Relaxed crystal structures

PoS2 (P-3m1), relaxed in r2SCAN+D4:
{"group": "P-3m1", "cell": {"a": 3.92, "c": 5.961}, "sites": [["Po", "1a", 0, 0, 0], ["S", "2d", "1/3", "2/3", 0.2623]]}

PoO2 (Fm-3m), relaxed in r2SCAN+D4:
{"group": "Fm-3m", "cell": {"a": 5.438}, "sites": [["Po", "4a", 0, 0, 0], ["O", "8c", 0.25, 0.25, 0.25]]}

Ar2Hg (P-3m1), relaxed in r2SCAN+D4:
{"group": "P-3m1", "cell": {"a": 3.541, "c": 9.746}, "sites": [["Hg", "1a", 0, 0, 0], ["Ar", "2d", "1/3", "2/3", 0.3403]]}

Ar2Hg (P-3m1), relaxed in r2SCAN+rVV10:
{"group": "P-3m1", "cell": {"a": 3.477, "c": 9.487}, "sites": [["Hg", "1a", 0, 0, 0], ["Ar", "2d", "1/3", "2/3", 0.3402]]}
